Relaxed surfaces of Au3Cs4 (R-3m)

Miller indices refer to the conventional cell with roughly a = 5.2 Å, c = 49.6 Å. A slab's termination, or an adsorbate's site, needn't be the most stable one. Unless it was free, the lattice is the bulk crystal's, which may come from another functional.

A (0001) slab (3 Au and 4 Cs atoms, net moment 0.5 μB), relaxed in r2SCAN+rVV10:
7
Lattice="5.0688 0 0 -2.5344 4.3897 0 0 0 28.4658" pbc="T T F"
Cs 0 0 8.209
Au 2.534 1.463 10.102
Cs 0 2.926 12.241
Au 0 0 14.233
Cs 2.534 1.463 16.225
Au 0 2.926 18.364
Cs 0 0 20.257

A (0 1 -1 11) slab (12 Au and 16 Cs atoms, net moment 0.1 μB), relaxed in r2SCAN+rVV10 with the first 12 atoms held:
28
Lattice="5.0688 0 0 2.5344 23.3618 0 0 0 27.8883" pbc="T T F"
Au 2.534 8.453 11.636
Cs 5.069 10.993 12.031
Au 2.534 13.456 12.353
Cs 5.069 15.918 12.675
Au 2.534 18.458 13.071
Cs 5.069 20.86 13.335
Cs 2.534 3.027 14.553
Au 5.069 5.429 14.817
Cs 2.534 7.969 15.213
Au 5.069 10.431 15.535
Cs 2.534 12.894 15.857
Au 5.069 15.434 16.253
Cs 2.534 9.17 8.211
Au 5.069 11.494 8.491
Cs 2.534 14.033 8.856
Au 5.069 16.493 9.183
Cs 2.534 18.945 9.51
Au 5.069 21.492 9.877
Cs 5.069 0.551 10.04
Cs 5.069 6.008 11.367
Cs 2.534 17.879 16.522
Cs 2.534 23.336 17.848
Au 2.534 2.395 18.011
Cs 5.069 4.942 18.378
Au 2.534 7.394 18.705
Cs 5.069 9.854 19.032
Au 2.534 12.393 19.397
Cs 5.069 14.717 19.677

A (01-18) slab (9 Au and 12 Cs atoms, net moment 0.7 μB), relaxed in r2SCAN+rVV10:
21
Lattice="5.0688 0 0 0 20.5848 0 0 0 23.9506" pbc="T T F"
Cs 0 4.921 8.199
Au 2.534 2.521 8.399
Cs 0 10.664 8.445
Au 2.534 13.04 8.45
Cs 0 15.588 8.421
Au 2.534 18.076 8.4
Cs 0 20.55 8.398
Cs 2.534 2.507 11.918
Cs 2.534 18.088 11.938
Au 0 0.059 11.977
Cs 2.534 8.092 12.032
Au 0 10.541 11.974
Cs 2.534 13.096 12.013
Au 0 15.592 11.975
Cs 0 15.597 15.53
Au 2.534 18.144 15.501
Cs 0 20.52 15.506
Au 2.534 8.079 15.551
Cs 0 10.635 15.553
Au 2.534 13.109 15.551
Cs 0 5.678 15.751

A (01-15) slab (9 Au and 12 Cs atoms, net moment 1 μB), relaxed in r2SCAN+rVV10:
21
Lattice="5.0688 0 0 2.5344 18.4454 0 0 0 27.7049" pbc="T T F"
Cs 5.069 5.436 8.396
Au 2.534 3.139 8.914
Cs 5.069 0.643 9.38
Au 5.069 16.699 9.844
Cs 2.534 14.287 10.36
Au 5.069 11.863 10.905
Cs 2.534 9.53 11.326
Cs 2.534 3.806 12.382
Au 5.069 1.439 12.862
Cs 5.069 17.382 13.322
Au 2.534 14.963 13.852
Cs 5.069 12.545 14.383
Au 2.534 10.042 14.843
Cs 5.069 7.675 15.323
Cs 5.069 1.951 16.379
Au 5.069 18.063 16.8
Cs 2.534 15.64 17.345
Au 5.069 13.228 17.861
Cs 2.534 10.838 18.325
Au 5.069 8.341 18.791
Cs 2.534 6.045 19.309
